Relaxed surfaces of UB12 (Fm-3m)

Miller indices refer to the conventional cell with roughly a = 7.5 Å. A slab's termination, or an adsorbate's site, needn't be the most stable one. Unless it was free, the lattice is the bulk crystal's, which may come from another functional.

A (111) slab (48 B and 4 U atoms, net moment 0.2 μB), relaxed in r2SCAN with the first 26 atoms held:
52
Lattice="5.2674 0 0 -2.6337 4.5617 0 0 0 31.1657" pbc="T T F"
B 1.74 0.028 12.011
B 3.528 0.028 12.011
B 0.894 1.493 12.011
B 4.374 1.493 12.011
B 1.788 3.041 12.011
B 3.48 3.041 12.011
B 0 2.009 13.468
B -0.894 3.557 13.468
B 0.894 3.557 13.468
U 2.634 1.521 14.161
B 0 1.032 14.854
B -1.74 4.046 14.854
B 1.74 4.046 14.854
B 1.788 0 16.312
B 3.48 0 16.312
B -0.894 1.548 16.312
B 0.894 1.548 16.312
B -1.74 3.014 16.312
B 1.74 3.014 16.312
B 0.894 0.516 17.769
B 4.374 0.516 17.769
B 2.634 3.53 17.769
U 0 3.041 18.462
B 1.74 1.004 19.155
B 3.528 1.004 19.155
B 2.634 2.553 19.155
B -0.86 1.521 7.696
B 0.86 1.521 7.696
B -1.746 3.057 7.696
B 1.746 3.057 7.696
B -0.887 4.546 7.696
B 0.887 4.546 7.696
B 2.634 0.512 9.183
B 1.76 2.025 9.183
B 3.507 2.025 9.183
U 0 0 9.842
B -0.889 2.528 10.56
B 0.889 2.528 10.56
B 0 4.068 10.56
B -0.846 1.518 20.614
B 0.846 1.518 20.614
B -1.743 3.07 20.614
B 1.743 3.07 20.614
B -0.896 4.536 20.614
B 0.896 4.536 20.614
B 2.634 0.52 22.073
B 1.767 2.021 22.073
B 3.5 2.021 22.073
U 0 0 22.693
B -0.799 2.58 23.301
B 0.799 2.58 23.301
B 0 3.963 23.301

A (100) slab (72 B and 6 U atoms), relaxed in r2SCAN with the first 26 atoms held:
78
Lattice="5.2674 0 0 0 10.5347 0 0 0 25.3324" pbc="T T F"
B 0.894 0.894 11.436
B 4.374 0.894 11.436
B 0.894 4.375 11.435
B 4.374 4.375 11.435
B 0.894 6.161 11.436
B 4.374 6.161 11.436
B 0.894 9.643 11.435
B 4.374 9.643 11.435
B 1.74 1.74 12.632
B 3.528 1.74 12.632
B 1.74 3.526 12.634
B 3.528 3.526 12.634
B 1.74 7.007 12.632
B 3.528 7.007 12.632
B 1.74 8.793 12.634
B 3.528 8.793 12.634
U 0 0 13.896
B 2.634 0.848 13.895
B 0.846 2.634 13.896
B 4.421 2.634 13.896
B 2.634 4.419 13.898
U 0 5.267 13.896
B 2.634 6.115 13.895
B 0.846 7.901 13.896
B 4.421 7.901 13.896
B 2.634 9.687 13.898
B 1.634 1.641 7.833
B 3.226 2.04 7.788
B 2.037 3.231 7.783
B 3.628 3.632 7.835
B 1.634 6.908 7.833
B 3.227 7.307 7.787
B 2.038 8.498 7.783
B 3.629 8.899 7.834
B 0.673 0.675 8.718
B 4.593 4.593 8.719
B 0.673 5.942 8.718
B 4.593 9.86 8.719
B 4.228 1.04 8.858
B 1.04 4.227 8.859
B 4.228 6.307 8.858
B 1.04 9.495 8.86
B 3.487 0.016 10.153
B 5.252 1.777 10.151
B 0.016 3.491 10.15
B 1.78 5.255 10.152
B 3.487 5.283 10.153
B 5.252 7.045 10.151
B 0.016 8.758 10.15
B 1.78 10.522 10.152
U 2.635 2.636 10.303
U 2.635 7.904 10.303
B 1.739 1.739 15.125
B 1.739 7.006 15.125
B 3.529 1.732 15.156
B 1.733 3.527 15.156
B 3.522 3.52 15.162
B 3.529 6.999 15.156
B 1.733 8.794 15.156
B 3.522 8.788 15.162
B 0.851 0.853 16.252
B 0.852 6.12 16.252
B 4.342 0.914 16.437
B 0.92 4.345 16.446
B 4.342 6.182 16.436
B 0.919 9.613 16.446
B 4.277 4.279 16.509
B 4.277 9.547 16.509
B 3.236 0.053 17.412
B 0.05 3.225 17.39
B 3.237 5.321 17.413
B 0.049 8.49 17.388
U 2.618 2.618 17.501
U 2.618 7.884 17.499
B 1.585 0.23 17.67
B 0.223 1.576 17.671
B 1.587 5.496 17.668
B 0.224 6.841 17.673

A (110) slab (96 B and 8 U atoms), relaxed in r2SCAN with the first 46 atoms held:
104
Lattice="9.1234 0 0 3.0411 8.6015 0 0 0 25.9548" pbc="T T F"
B 2.525 0.693 11.238
B 1.493 2.15 11.238
B 4.589 2.15 11.238
B 7.603 2.15 11.19
B 3.557 3.608 11.238
B 8.607 4.994 11.238
B 4.562 6.451 11.19
B 7.575 6.451 11.238
B 10.672 6.451 11.238
B 9.639 7.908 11.238
B 7.087 0.693 12.084
B 3.041 2.15 12.131
B 6.055 2.15 12.084
B 9.151 2.15 12.084
B 8.119 3.608 12.084
B 4.046 4.994 12.084
B 3.014 6.451 12.084
B 6.11 6.451 12.084
B 9.123 6.451 12.131
B 5.078 7.908 12.084
U 4.562 0 12.977
B 8.635 0.693 12.977
B 6.571 3.608 12.977
U 1.521 4.301 12.977
B 5.594 4.994 12.977
B 3.53 7.908 12.977
B 3.041 2.15 13.823
B 9.123 6.451 13.823
B 7.087 0.693 13.871
B 6.055 2.15 13.871
B 9.151 2.15 13.871
B 8.119 3.608 13.871
B 4.046 4.994 13.871
B 3.014 6.451 13.871
B 6.11 6.451 13.871
B 5.078 7.908 13.871
B 2.525 0.693 14.717
B 1.493 2.15 14.717
B 4.589 2.15 14.717
B 3.557 3.608 14.717
B 8.607 4.994 14.717
B 7.575 6.451 14.717
B 10.672 6.451 14.717
B 9.639 7.908 14.717
B 7.603 2.15 14.765
B 4.562 6.451 14.765
U 4.562 0 7.817
U 1.521 4.301 7.817
B 3.041 2.15 8.556
B 9.123 6.451 8.556
B 7.064 0.785 8.679
B 6.133 2.101 8.662
B 9.073 2.2 8.662
B 8.142 3.516 8.679
B 4.022 5.086 8.679
B 3.092 6.401 8.662
B 6.031 6.501 8.662
B 5.101 7.817 8.679
B 2.482 0.69 9.393
B 1.473 2.113 9.399
B 4.609 2.188 9.399
B 3.601 3.611 9.393
B 8.564 4.991 9.393
B 7.556 6.413 9.399
B 10.691 6.489 9.399
B 9.683 7.912 9.393
B 7.603 2.15 9.549
B 4.562 6.451 9.549
B 4.067 0.697 10.293
B 2.015 3.604 10.293
B 10.149 4.998 10.293
B 8.097 7.905 10.293
U 0 0 10.351
U 6.082 4.301 10.351
U 0 0 15.54
U 6.082 4.301 15.54
B 4.045 0.73 15.918
B 2.037 3.571 15.918
B 10.128 5.031 15.918
B 8.119 7.871 15.918
B 7.603 2.15 16.376
B 4.562 6.451 16.376
B 2.365 0.595 16.572
B 1.349 2.032 16.572
B 4.733 2.268 16.572
B 3.717 3.706 16.572
B 8.447 4.896 16.572
B 7.432 6.333 16.572
B 10.815 6.569 16.572
B 9.799 8.006 16.572
B 3.041 2.15 16.887
B 9.123 6.451 16.887
B 7.315 0.843 17.428
B 8.931 1.989 17.431
B 6.274 2.312 17.431
B 7.891 3.457 17.428
B 4.274 5.144 17.428
B 5.89 6.289 17.431
B 3.233 6.613 17.431
B 4.85 7.758 17.428
B 8.674 0.641 18.438
B 6.532 3.659 18.438
B 5.633 4.942 18.438
B 3.49 7.96 18.438

A (311) slab (72 B and 6 U atoms, net moment 0.1 μB), relaxed in r2SCAN with the first 26 atoms held:
78
Lattice="5.2674 0 0 2.6337 8.7349 0 0 0 28.1746" pbc="T T F"
B 3.48 6.353 12.202
B 7.055 6.353 12.202
B 1.74 2.113 12.924
B 3.528 2.113 12.924
B 4.374 5.007 12.964
B 6.161 5.007 12.964
B 5.267 7.967 12.965
U 0 0 13.325
B 2.634 0.768 13.685
B 1.74 3.727 13.686
B 3.528 3.727 13.686
B 4.374 6.622 13.727
B 6.161 6.622 13.727
B 0.846 2.382 14.448
B 4.421 2.382 14.448
B 1.74 1.037 15.21
B 3.528 1.037 15.21
B 2.634 3.997 15.211
B 3.528 6.877 15.17
B 7.007 6.877 15.17
U 5.267 4.764 15.571
B 2.634 5.532 15.931
B 3.528 8.492 15.932
B 7.007 8.492 15.932
B 1.74 2.652 15.973
B 3.528 2.652 15.973
B 4.427 5.414 7.899
B 6.108 5.414 7.899
B 2.634 6.817 8.214
B 2.634 8.439 8.268
B 1.772 4.053 8.406
B 3.496 4.053 8.406
B 0.86 0.975 8.86
B 4.408 0.975 8.86
U 5.267 7.788 8.882
B 0.87 2.8 9.14
B 4.398 2.8 9.14
B 1.771 5.756 9.262
B 3.496 5.756 9.262
B 1.812 1.555 10.045
B 3.455 1.555 10.045
B 0.897 0.269 10.727
B 4.37 0.269 10.727
B 5.267 3.183 10.684
B 4.369 6.064 10.69
B 6.166 6.064 10.69
U 2.634 3.946 11.074
B 5.267 4.718 11.429
B 4.371 7.686 11.409
B 6.164 7.686 11.409
B 0.883 1.886 11.514
B 4.384 1.886 11.514
B 4.423 7.142 16.702
B 6.112 7.142 16.702
B 5.267 0.057 17.449
B 4.398 2.905 17.379
B 6.136 2.905 17.379
B 3.522 5.811 17.484
B 7.013 5.811 17.484
U 2.634 0.807 17.779
B 5.267 1.578 18.211
B 4.345 4.517 18.246
B 6.19 4.517 18.246
B 3.518 7.459 18.218
B 7.017 7.459 18.218
B 1.813 3.115 18.84
B 3.455 3.115 18.84
B 4.319 7.834 19.709
B 6.216 7.834 19.709
B 0.874 1.889 19.78
B 4.393 1.889 19.78
B 5.267 4.966 19.948
U 2.634 5.643 19.978
B 4.361 3.626 20.136
B 6.174 3.626 20.136
B 5.267 6.579 20.14
B 1.786 0.629 20.436
B 3.481 0.629 20.436

A (210) slab (168 B and 14 U atoms, net moment 0.3 μB), relaxed in r2SCAN with the first 68 atoms held:
182
Lattice="9.1233 0 0 3.0412 13.6003 0 0 0 27.0804" pbc="T T F"
B 2.525 5.209 11.547
B 8.607 12.01 11.547
B 6.598 2.951 11.607
U 9.123 4.08 11.577
B 3.557 9.751 11.607
U 6.082 10.88 11.577
B 6.082 0.025 12.112
B 2.037 2.295 12.142
B 4.071 4.517 12.113
B 3.041 6.825 12.112
B 6.057 6.787 12.142
B 9.149 6.788 12.143
B 8.119 9.096 12.142
B 10.153 11.318 12.113
B 6.108 13.588 12.143
B 12.139 13.588 12.142
B 0.491 1.603 12.707
B 2.525 3.825 12.677
B 1.495 6.132 12.677
B 4.587 6.133 12.678
B 7.603 6.096 12.708
B 6.573 8.403 12.707
B 8.607 10.625 12.677
B 4.562 12.896 12.708
B 7.577 12.932 12.677
B 10.669 12.933 12.678
U 4.562 2.04 13.243
B 7.087 3.169 13.213
U 10.644 8.84 13.243
B 4.046 9.969 13.213
B 2.037 0.911 13.273
B 8.119 7.711 13.273
B 6.598 0.255 13.808
B 8.633 2.477 13.778
B 1.495 4.747 13.807
B 4.587 4.748 13.809
B 7.603 4.785 13.778
B 3.557 7.056 13.808
B 5.592 9.278 13.778
B 7.577 11.547 13.807
B 10.669 11.548 13.809
B 4.562 11.585 13.778
B 7.087 1.785 14.343
B 6.057 4.092 14.343
B 9.149 4.093 14.344
B 4.046 8.585 14.343
B 3.016 10.892 14.343
B 6.108 10.893 14.344
B 3.041 4.055 14.373
B 2.011 6.363 14.373
B 9.123 10.856 14.373
B 8.093 13.163 14.373
U 0 0 14.908
B 2.525 1.129 14.878
B 3.557 5.671 14.939
U 6.082 6.8 14.908
B 8.607 7.929 14.878
B 9.639 12.471 14.939
B 4.071 0.437 15.444
B 3.041 2.745 15.444
B 10.153 7.238 15.444
B 9.123 9.545 15.444
B 6.057 2.707 15.473
B 9.149 2.708 15.474
B 8.119 5.016 15.474
B 3.016 9.507 15.473
B 6.108 9.508 15.474
B 5.078 11.816 15.474
B 8.765 0.695 8.273
U 2.922 1.319 8.307
B 6.364 6.098 8.299
B 5.724 7.497 8.273
U 9.004 8.12 8.308
B 3.326 12.898 8.297
B 6.205 2.783 8.461
B 3.165 9.583 8.458
B 7.468 1.701 8.769
B 6.256 4.439 8.765
B 4.426 8.503 8.765
B 3.215 11.241 8.768
B 9.228 4.12 8.906
B 6.188 10.922 8.906
B 3.088 3.902 9.054
B 1.907 6.505 9.055
B 9.171 10.704 9.052
B 7.991 13.304 9.054
B 5.729 1.162 9.239
B 7.667 3.428 9.207
B 2.688 7.962 9.239
B 4.626 10.23 9.212
B 1.553 3.327 9.266
B 4.693 3.512 9.255
B 9.6 5.719 9.283
B 7.637 10.128 9.265
B 10.775 10.311 9.251
B 6.56 12.521 9.283
B 0.903 0.403 9.814
B 6.985 7.203 9.815
B 2.112 5.026 9.895
B 8.195 11.826 9.894
U 4.507 6.1 10.048
U 10.591 12.9 10.047
B 1.515 2.019 10.402
B 4.58 2.05 10.377
B 8.599 6.584 10.401
B 7.598 8.819 10.402
B 10.662 8.851 10.377
B 5.558 13.384 10.401
B 7.65 2.031 10.54
B 6.616 4.349 10.537
B 4.608 8.832 10.539
B 3.576 11.15 10.538
B 6.09 1.333 11.039
B 3.089 1.384 10.981
B 9.102 1.361 11.035
B 5.06 3.648 11.048
B 7.085 5.873 11.038
B 3.05 8.133 11.038
B 6.061 8.161 11.035
B 9.171 8.185 10.98
B 11.142 10.451 11.046
B 4.044 12.675 11.038
B 1.487 2.049 15.995
B 6.566 4.346 16.047
B 8.607 6.538 15.999
B 4.564 8.79 16.005
B 7.567 8.867 15.99
B 3.515 11.137 16.009
B 5.566 13.331 15.992
B 7.614 1.992 16.053
B 4.599 2.053 16.082
B 10.674 8.858 16.074
B 4.077 5.922 16.516
B 5.042 10.412 16.475
U 7.624 11.573 16.527
B 10.18 12.691 16.52
B 8.102 3.626 16.574
U 1.535 4.774 16.569
B 5.612 5.278 17.142
B 4.662 0.614 17.178
B 7.683 0.662 17.155
B 3.567 3.05 17.164
B 10.731 7.429 17.182
B 4.567 7.527 17.158
B 9.645 9.868 17.193
B 11.698 11.988 17.165
B 1.685 0.708 17.327
B 7.727 7.584 17.323
B 1.967 2.433 17.676
B 4.07 4.583 17.674
B 9.195 6.644 17.681
B 3.083 6.751 17.722
B 8.036 9.304 17.672
B 10.123 11.409 17.735
B 6.218 13.396 17.671
B 9.171 13.558 17.678
B 6.216 6.914 17.844
B 0.181 0.026 17.855
B 3.332 1.472 17.942
B 9.371 8.294 17.94
B 5.517 10.619 18.002
U 3.081 9.535 18.144
U 6.157 2.774 18.162
B 8.524 3.816 18.216
B 5.295 8.084 18.64
B 3.495 12.148 18.629
B 1.065 3.406 18.824
B 6.977 10.194 18.807
B 6.194 11.986 18.779
B 9.272 5.368 18.883
B 8.255 0.924 18.978
B 8.922 2.39 19.022
B 7.686 5.032 19.02
B 3.065 5.514 19.025
B 6.165 5.541 18.978
B 9.186 12.222 19.044
B 4.617 5.288 19.256
B 10.088 13.519 19.255
B 1.635 4.869 19.398
B 5.36 9.593 19.364
B 4.665 11.205 19.367
B 7.753 11.577 19.4

A (211) slab (168 B and 14 U atoms, net moment 0.6 μB), relaxed in r2SCAN with the first 72 atoms held:
182
Lattice="5.2674 0 0 0 25.8046 0 0 0 26.064" pbc="T T F"
B 0.894 6.451 11.24
B 4.374 6.451 11.24
B 0.894 19.353 11.24
B 4.374 19.353 11.24
B 0.894 2.15 11.295
B 4.374 2.15 11.295
U 2.634 4.301 11.267
B 0.846 10.752 11.267
B 4.421 10.752 11.267
B 0.894 15.053 11.295
B 4.374 15.053 11.295
U 2.634 17.203 11.267
B 0.846 23.654 11.267
B 4.421 23.654 11.267
B 0 4.994 11.756
B 1.74 9.295 11.783
B 3.528 9.295 11.783
B 0 17.896 11.756
B 1.74 22.197 11.783
B 3.528 22.197 11.783
B 0.894 7.908 12.272
B 4.374 7.908 12.272
B 2.634 12.209 12.299
B 0.894 20.811 12.272
B 4.374 20.811 12.272
B 2.634 25.112 12.299
U 0 0 12.788
B 1.74 2.15 12.76
B 3.528 2.15 12.76
B 1.788 6.451 12.788
B 3.48 6.451 12.788
B 1.74 10.752 12.815
B 3.528 10.752 12.815
U 0 12.902 12.788
B 1.74 15.053 12.76
B 3.528 15.053 12.76
B 1.788 19.353 12.788
B 3.48 19.353 12.788
B 1.74 23.654 12.815
B 3.528 23.654 12.815
B 2.634 0.693 13.276
B 0.894 4.994 13.304
B 4.374 4.994 13.304
B 2.634 13.595 13.276
B 0.894 17.896 13.304
B 4.374 17.896 13.304
B 1.74 3.608 13.792
B 3.528 3.608 13.792
B 0 7.908 13.82
B 1.74 16.51 13.792
B 3.528 16.51 13.792
B 0 20.811 13.82
B 0.846 2.15 14.308
B 4.421 2.15 14.308
B 0.894 6.451 14.336
B 4.374 6.451 14.336
U 2.634 8.602 14.308
B 0.894 10.752 14.281
B 4.374 10.752 14.281
B 0.846 15.053 14.308
B 4.421 15.053 14.308
B 0.894 19.353 14.336
B 4.374 19.353 14.336
U 2.634 21.504 14.308
B 0.894 23.654 14.281
B 4.374 23.654 14.281
B 1.74 0.693 14.824
B 3.528 0.693 14.824
B 0 9.295 14.797
B 1.74 13.595 14.824
B 3.528 13.595 14.824
B 0 22.197 14.797
B 5.212 12.115 7.884
B 0.063 25.034 7.89
B 0.711 19.203 8.093
B 1.782 20.339 8.074
B 4.19 1.972 8.316
U 2.606 12.851 8.32
B 1.06 14.861 8.325
U 2.665 25.749 8.322
B 0.529 2.405 8.426
B 0.844 6.226 8.397
B 4.518 6.207 8.361
B 4.467 10.803 8.38
B 0.803 10.856 8.371
B 4.706 15.273 8.432
B 4.453 18.904 8.428
B 0.809 23.724 8.394
B 4.475 23.778 8.39
B 0.066 0.747 8.572
B 3.545 4.913 8.6
B 5.202 13.633 8.551
B 1.65 17.801 8.58
B 1.893 4.999 8.73
B 3.286 17.852 8.758
B 4.479 3.515 9.046
B 0.752 16.406 9.022
B 0.97 3.696 9.313
B 4.277 16.586 9.314
B 2.682 20.84 9.267
B 2.683 7.838 9.496
B 1.751 2.144 9.749
B 3.552 6.442 9.744
B 1.765 10.707 9.715
B 3.51 10.706 9.725
B 1.72 19.373 9.725
B 1.769 23.598 9.735
B 3.504 23.604 9.723
B 3.406 2.158 9.805
B 1.756 6.514 9.781
U 0.021 8.568 9.786
B 3.497 15.042 9.754
B 1.846 15.064 9.806
B 3.516 19.407 9.78
U 0.005 21.481 9.763
B 0.892 0.687 10.246
B 4.366 0.704 10.206
B 2.64 9.293 10.233
B 0.898 13.605 10.201
B 4.369 13.587 10.238
B 2.642 22.174 10.263
B 1.739 12.207 10.728
B 3.523 12.204 10.74
B 1.745 25.108 10.741
B 3.527 25.11 10.73
B 5.251 3.623 10.787
B 0.014 16.523 10.782
B 2.634 3.622 15.308
B 0.918 12.214 15.34
B 2.658 16.54 15.34
B 4.349 25.106 15.328
B 4.376 12.21 15.353
B 0.888 25.099 15.384
B 1.76 6.432 15.734
B 3.478 19.31 15.728
U 0.048 4.335 15.84
B 3.449 10.741 15.781
B 1.794 10.751 15.822
B 1.81 15.069 15.833
U 5.249 17.208 15.764
B 1.813 23.62 15.775
B 3.467 23.639 15.814
B 1.751 2.158 15.853
B 3.503 2.199 15.854
B 3.54 6.47 15.858
B 3.577 15.126 15.871
B 1.738 19.409 15.864
B 2.62 5.004 16.247
B 1.04 9.207 16.264
B 4.166 22.083 16.297
B 2.647 17.93 16.364
B 4.564 9.372 16.617
B 3.168 20.658 16.737
B 0.647 22.232 16.652
B 1.981 7.844 16.753
B 3.651 7.944 17.02
B 0.048 12.202 16.987
B 1.451 20.762 17.045
B 5.182 25.087 16.991
B 0.582 10.547 17.13
B 4.658 23.427 17.146
B 4.449 2.111 17.197
U 2.609 0.059 17.271
B 4.233 10.933 17.28
U 2.682 12.96 17.251
B 0.994 15.052 17.31
B 4.116 19.176 17.318
B 1.012 23.828 17.252
B 0.89 2.153 17.403
B 1.052 6.472 17.377
B 4.511 15.225 17.374
B 0.597 19.277 17.391
B 4.649 6.566 17.462
B 0.042 13.757 17.543
B 5.205 0.791 17.686
B 3.382 5.633 17.751
B 1.472 17.887 17.846
B 1.876 5.013 17.922
B 1.477 3.493 18.066
B 3.159 17.866 18.116
B 0.516 16.339 18.213
B 4.254 16.749 18.458

A (331) slab (72 B and 6 U atoms, net moment 0.4 μB), relaxed in r2SCAN with the first 30 atoms held:
78
Lattice="5.2674 0 0 2.6337 11.48 0 0 0 25.6443" pbc="T T F"
B 1.74 0.421 11.098
B 3.528 0.421 11.098
B 3.528 8.08 11.128
B 7.007 8.08 11.128
U 2.634 3.021 11.404
B 1.74 5.621 11.709
B 3.528 5.621 11.709
B 4.374 9.442 11.68
B 6.161 9.442 11.68
B 5.267 3.217 12.229
B 2.634 7.055 12.288
B 3.48 10.876 12.258
B 7.055 10.876 12.258
B 1.74 0.83 12.837
B 3.528 0.83 12.837
B 4.374 4.651 12.807
B 6.161 4.651 12.807
U 5.267 7.251 13.113
B 0.894 2.192 13.389
B 4.374 2.192 13.389
B 4.374 9.851 13.418
B 6.161 9.851 13.418
B 2.634 7.446 13.938
B 1.788 3.625 13.967
B 3.48 3.625 13.967
B 5.267 11.284 13.997
B 4.374 5.059 14.546
B 6.161 5.059 14.546
B 3.528 8.88 14.516
B 7.007 8.88 14.516
B 4.449 11.295 8
B 6.086 11.295 8
U 5.267 6.007 8.104
B 0.83 1.069 8.221
B 4.437 1.069 8.221
B 4.469 8.622 8.425
B 6.066 8.622 8.425
B 1.781 2.469 8.841
B 3.486 2.469 8.841
B 2.634 6.208 8.814
B 5.267 10.062 8.847
B 4.404 3.839 9.378
B 6.131 3.839 9.378
B 1.768 7.649 9.354
B 3.5 7.649 9.354
U 2.634 10.28 9.737
B 0.873 1.378 10.013
B 4.395 1.378 10.013
B 1.745 5.198 9.957
B 3.522 5.198 9.957
B 4.419 6.636 10.539
B 6.116 6.636 10.539
B 5.267 2.817 10.577
B 5.267 10.487 10.559
U 5.267 0.042 14.73
B 0.892 2.52 15.141
B 4.376 2.52 15.141
B 1.728 6.463 15.109
B 3.539 6.463 15.109
B 2.634 0.235 15.544
B 5.267 3.932 15.682
B 4.382 8.016 15.928
B 6.153 8.016 15.928
B 1.734 1.483 16.281
B 3.534 1.483 16.281
B 3.517 9.567 16.254
B 7.018 9.567 16.254
U 2.634 4.214 16.507
B 4.365 11.022 16.815
B 6.169 11.022 16.815
B 1.76 6.814 16.924
B 3.507 6.814 16.924
B 2.634 8.267 16.914
B 5.267 4.464 17.284
B 0.785 0.754 17.534
B 4.483 0.754 17.534
B 4.452 5.751 17.701
B 6.083 5.751 17.701

A (311) slab (144 B and 12 U atoms), relaxed in r2SCAN:
156
Lattice="9.1233 0 0 -3.0412 10.0863 0 0 0 28.8961" pbc="T T F"
B 5.17 2.701 7.788
B 5.185 1.048 7.948
B 5.837 4.278 8.197
B 7.356 4.97 8.331
B 1.341 9.73 8.256
B 2.789 4.575 8.471
B 1.91 8.166 8.515
B 1.276 1.054 8.624
B 3.626 3.136 8.552
B -1.672 9.451 8.661
B -0.753 6.195 8.803
B 4.462 9.634 8.787
U 7.53 2.297 8.939
B -0.311 4.515 8.882
U 6.006 7.345 8.859
B 2.879 0.171 8.988
B 9.034 0.067 9.109
B 4.434 4.856 9.138
B 1.383 5.151 9.07
B 3.491 8.371 9.14
B 5.975 0.069 9.178
B 0.978 6.843 9.167
B 2.569 1.887 9.305
B 5.118 3.313 9.42
B 1 2.178 9.997
B 0.543 3.764 10.043
B -0.502 7.269 10.041
B -0.95 8.856 10.051
B 4.51 5.871 10.596
B -1.513 5.997 10.644
B 4.033 7.624 10.62
B -0.041 0.947 10.731
B 3.087 0.924 10.729
B 6.054 0.866 10.715
B -0.97 4.262 10.733
B 1.546 5.973 10.685
B -2.544 9.315 10.661
B 5.595 2.572 10.804
U 3.06 3.66 11.148
U 1.52 8.711 11.101
B 6.083 6.386 11.322
B 3.014 6.389 11.415
B 5.599 8.109 11.378
B 4.536 1.329 11.484
B 1.528 1.374 11.515
B 7.614 1.369 11.458
B 7.143 3.09 11.459
B 0.585 4.728 11.531
B 0.032 6.419 11.52
B -0.985 9.79 11.505
B 6.604 0.09 12.203
B 5.095 5.162 12.186
B 4.058 8.561 12.167
B 5.611 3.554 12.263
B 1.538 2.269 12.947
B 0.018 7.308 12.941
B 3.024 7.329 12.943
B 6.114 7.319 12.904
B -0.508 9.022 12.94
B 5.065 0.559 12.983
B 4.56 2.293 12.988
B 7.647 2.309 12.982
B 1.048 3.982 12.963
B 3.549 5.62 12.96
U -1.501 5.032 13.306
U -3.027 10.074 13.305
B 6.617 1.039 13.72
B -0.005 2.74 13.695
B 3.091 2.736 13.717
B 2.585 4.452 13.716
B 5.095 6.088 13.717
B -1.547 7.763 13.661
B 1.568 7.766 13.685
B 4.569 7.79 13.697
B 1.039 9.475 13.694
B 6.101 2.754 13.77
B 2.061 1.484 14.462
B 1.037 4.914 14.473
B 0.544 6.527 14.46
B -0.5 9.953 14.456
B 4.566 8.664 15.144
B 7.103 0.298 15.154
B 0.508 1.952 15.202
B 6.097 3.635 15.211
B -0.004 3.669 15.22
B 3.086 3.677 15.245
B 5.588 5.345 15.166
B -1.018 6.985 15.196
B -1.544 8.701 15.183
B 1.556 8.69 15.21
U 4.579 1.36 15.587
U 3.055 6.407 15.587
B 8.651 0.769 15.901
B 7.654 4.101 15.943
B 7.133 5.804 15.932
B 3.019 9.15 15.911
B 6.116 9.131 15.908
B 2.049 2.428 15.987
B 1.529 4.141 16.005
B 4.546 4.139 15.97
B 0.53 7.454 15.984
B 0.006 9.162 15.965
B 5.082 7.862 16.643
B 7.103 1.23 16.682
B 6.642 2.855 16.73
B 5.583 6.244 16.716
B 0.056 0.009 17.404
B 2.562 1.676 17.411
B 1.028 6.717 17.433
B 3.559 8.386 17.437
B -0.006 10.05 17.418
B 3.009 10.08 17.431
B 5.099 3.354 17.492
B -1.482 5.029 17.477
B 1.492 5.015 17.472
B 4.522 5.045 17.517
U -1.495 7.794 17.736
U 0.024 2.723 17.771
B 5.169 8.804 18.099
B 1.505 0.437 18.154
B 4.59 0.437 18.19
B 7.619 0.384 18.165
B 4.103 2.182 18.171
B -0.059 5.512 18.241
B 2.571 7.243 18.199
B 6.696 3.729 18.286
B 6.083 5.426 18.292
B 3.064 5.52 18.309
B 2.592 2.645 18.936
B 2.036 4.203 18.927
B 1.017 7.678 18.945
B 0.499 9.254 18.907
B 1.422 1.519 19.547
B 5.767 8.075 19.504
B 7.596 1.157 19.694
B 4.6 1.426 19.749
B 6.004 6.361 19.734
B -0.209 6.593 19.687
B 7.354 2.984 19.833
B 3.108 6.589 19.847
B -0.95 10.026 19.923
U 4.587 4.169 20.013
B 0.533 4.957 20.002
U 3.066 9.227 19.963
B 6.133 1.925 20.073
B 3.755 0.074 20.344
B 2.923 1.522 20.312
B 2.276 5.189 20.278
B 1.35 6.572 20.342
B -1.816 7.299 20.26
B -0.072 1.909 20.4
B 4.662 7.146 20.438
B -0.325 3.583 20.512
B -2.151 8.985 20.561
B 8.616 0.225 20.82
B 5.358 8.706 21.094
